Relaxed crystal structures

Mg2Zn (Fm-3m), relaxed in r2SCAN:
{"group": "Fm-3m", "cell": {"a": 6.418}, "sites": [["Zn", "4a", 0, 0, 0], ["Mg", "8c", 0.25, 0.25, 0.25]]}
